Relaxed structures: Pmmn Ag3Sn(100) on Fm-3m Cu(111)

3 cells of Ag3Sn(100) on 16 of Cu(111), with [001] along [10-1]; the film is strained by −2.3% and −3.2% in the plane and +3.5% along its normal. The learned potential PET-MAD placed the film on the substrate, for up to three pairs of terminations. DFT then relaxed up to 6 Å on each side of the interface, with the rest of the substrate held and the rest of the film rigid, and the same atoms of each slab alone.

The interface (45 Ag, 96 Cu and 15 Sn atoms), relaxed in r2SCAN+rVV10:
156
Lattice="5.0479 0 0 0 17.4863 0 0 0 35.84" pbc="T T F"
Cu 1.262 0.724 6.623
Cu 3.787 0.724 6.623
Cu 0.001 2.909 6.623
Cu 2.525 2.909 6.623
Cu 1.262 5.095 6.623
Cu 3.787 5.095 6.623
Cu 0.001 7.281 6.623
Cu 2.525 7.281 6.623
Cu 1.262 9.467 6.623
Cu 3.787 9.467 6.623
Cu 0.001 11.653 6.623
Cu 2.525 11.653 6.623
Cu 1.262 13.838 6.623
Cu 3.787 13.838 6.623
Cu 0.001 16.024 6.623
Cu 2.525 16.024 6.623
Cu 0 1.452 8.651
Cu 2.524 1.452 8.651
Cu 1.262 3.638 8.651
Cu 3.786 3.638 8.651
Cu 0 5.824 8.651
Cu 2.524 5.824 8.651
Cu 1.262 8.009 8.651
Cu 3.786 8.009 8.651
Cu 0 10.195 8.651
Cu 2.524 10.195 8.651
Cu 1.262 12.381 8.651
Cu 3.786 12.381 8.651
Cu 0 14.567 8.651
Cu 2.524 14.567 8.651
Cu 1.262 16.752 8.651
Cu 3.786 16.752 8.651
Cu 0.005 0.002 10.683
Cu 2.529 0.002 10.683
Cu 1.267 2.188 10.683
Cu 3.791 2.188 10.683
Cu 0.005 4.374 10.683
Cu 2.529 4.374 10.683
Cu 1.267 6.559 10.683
Cu 3.791 6.559 10.683
Cu 0.005 8.745 10.683
Cu 2.529 8.745 10.683
Cu 1.267 10.931 10.683
Cu 3.791 10.931 10.683
Cu 0.005 13.117 10.683
Cu 2.529 13.117 10.683
Cu 1.267 15.303 10.683
Cu 3.791 15.303 10.683
Cu 1.264 0.728 12.733
Cu 3.791 0.726 12.736
Cu 0.003 2.91 12.732
Cu 2.528 2.911 12.725
Cu 1.266 5.1 12.734
Cu 3.788 5.1 12.733
Cu 0.003 7.284 12.725
Cu 2.527 7.282 12.734
Cu 1.263 9.471 12.736
Cu 3.791 9.471 12.733
Cu 0.003 11.652 12.734
Cu 2.527 11.656 12.726
Cu 1.268 13.843 12.733
Cu 3.787 13.842 12.734
Cu 0.003 16.026 12.725
Cu 2.528 16.025 12.734
Cu 0.002 1.446 14.809
Cu 2.526 1.457 14.778
Cu 1.273 3.627 14.774
Cu 3.782 3.628 14.779
Cu 0.001 5.83 14.783
Cu 2.526 5.818 14.803
Cu 1.254 8 14.777
Cu 3.797 7.999 14.777
Cu -0.001 10.19 14.808
Cu 2.525 10.198 14.784
Cu 1.272 12.371 14.78
Cu 3.779 12.371 14.778
Cu 0.002 14.57 14.779
Cu 2.526 14.561 14.805
Cu 1.257 16.742 14.778
Cu 3.797 16.741 14.782
Cu 0.008 4.351 16.749
Cu 2.529 4.353 16.844
Cu 2.525 8.715 16.754
Cu 5.046 13.096 16.753
Cu 1.265 15.277 16.849
Cu 2.528 17.479 16.752
Cu 1.268 2.163 16.855
Cu 3.78 2.161 16.861
Cu 1.265 6.544 16.856
Cu 3.781 6.546 16.861
Cu 0.002 8.719 16.853
Cu 1.265 10.919 16.852
Cu 3.774 10.92 16.857
Cu 2.524 13.097 16.864
Cu 3.776 15.276 16.856
Cu 0.004 17.474 16.855
Sn 5.04 10.189 19.148
Sn 5.04 16.015 19.145
Ag 5.042 1.446 19.165
Ag 2.502 2.888 19.166
Ag 2.502 5.833 19.168
Ag 5.043 7.275 19.162
Ag 2.503 11.655 19.173
Ag 2.503 14.549 19.177
Ag 2.501 0.019 19.292
Sn 5.035 4.363 19.281
Ag 2.502 8.706 19.292
Ag 5.043 13.103 19.288
Sn 3.318 1.454 21.699
Ag 0.815 2.897 21.679
Ag 3.289 4.362 21.679
Ag 0.814 5.828 21.678
Sn 3.319 7.27 21.7
Ag 0.804 8.745 21.68
Ag 3.31 10.198 21.683
Ag 0.814 11.634 21.678
Sn 3.299 13.105 21.687
Ag 0.813 14.577 21.679
Ag 3.309 16.013 21.681
Ag 0.802 17.465 21.677
Ag 0.004 1.448 24.163
Ag 2.488 2.899 24.163
Sn 5.026 4.363 24.162
Ag 2.484 5.826 24.162
Ag 0.004 7.277 24.163
Ag 2.488 8.728 24.163
Sn 5.026 10.192 24.162
Ag 2.484 11.655 24.162
Ag 0.004 13.106 24.163
Ag 2.488 14.557 24.163
Sn 5.026 16.02 24.162
Ag 2.484 17.484 24.162
Sn 3.32 1.45 26.62
Ag 3.349 4.364 26.647
Sn 3.32 7.279 26.62
Ag 3.349 10.193 26.647
Sn 3.32 13.108 26.62
Ag 3.349 16.021 26.647
Ag 0.81 2.938 26.654
Ag 0.81 5.79 26.654
Ag 0.81 8.766 26.654
Ag 0.81 11.619 26.654
Ag 0.81 14.595 26.654
Ag 0.81 17.448 26.654
Ag 0.005 1.45 29.106
Ag 2.51 2.911 29.072
Ag 2.508 5.818 29.072
Ag 0.005 7.278 29.106
Ag 2.51 8.74 29.072
Ag 2.508 11.646 29.072
Ag 0.005 13.107 29.106
Ag 2.51 14.569 29.072
Ag 2.508 17.475 29.072
Sn 0.006 4.366 29.321
Sn 0.006 10.195 29.321
Sn 0.006 16.023 29.321

The strained slab of Pmmn Ag3Sn(100) alone (45 Ag and 15 Sn atoms), relaxed in r2SCAN+rVV10:
60
Lattice="5.0479 0 0 0 17.4863 0 0 0 24" pbc="T T F"
Sn 5.032 4.367 6.918
Sn 5.031 10.196 6.918
Sn 5.031 16.025 6.918
Ag 5.037 1.453 7.049
Ag 5.038 7.282 7.05
Ag 5.038 13.111 7.05
Ag 2.492 2.922 7.066
Ag 2.491 5.812 7.065
Ag 2.491 8.751 7.066
Ag 2.491 11.642 7.066
Ag 2.491 14.579 7.066
Ag 2.491 17.47 7.065
Sn 3.279 1.452 9.514
Ag 0.779 2.936 9.511
Ag 3.304 4.367 9.525
Ag 0.778 5.797 9.51
Sn 3.279 7.281 9.514
Ag 0.779 8.764 9.511
Ag 3.303 10.195 9.526
Ag 0.778 11.626 9.51
Sn 3.279 13.11 9.514
Ag 0.779 14.593 9.512
Ag 3.304 16.024 9.525
Ag 0.779 17.455 9.51
Ag 2.463 0.001 11.998
Ag 5.03 1.451 12
Ag 2.466 2.902 12
Sn 5.005 4.366 11.999
Ag 2.463 5.83 11.998
Ag 5.03 7.28 12
Ag 2.466 8.731 12
Sn 5.005 10.195 11.999
Ag 2.463 11.658 11.998
Ag 5.03 13.109 12
Ag 2.466 14.56 12
Sn 5.005 16.024 11.999
Sn 3.299 1.453 14.457
Ag 0.788 2.941 14.491
Ag 3.328 4.367 14.484
Ag 0.789 5.794 14.491
Sn 3.299 7.282 14.457
Ag 0.788 8.77 14.491
Ag 3.328 10.196 14.484
Ag 0.789 11.622 14.491
Sn 3.299 13.111 14.457
Ag 0.788 14.598 14.491
Ag 3.328 16.024 14.484
Ag 0.789 17.451 14.491
Ag 5.032 1.453 16.942
Ag 2.488 2.914 16.909
Ag 2.487 5.821 16.909
Ag 5.032 7.282 16.942
Ag 2.488 8.743 16.909
Ag 2.487 11.65 16.909
Ag 5.032 13.11 16.942
Ag 2.488 14.572 16.909
Ag 2.487 17.479 16.909
Sn 5.033 4.369 17.158
Sn 5.033 10.198 17.158
Sn 5.033 16.027 17.158
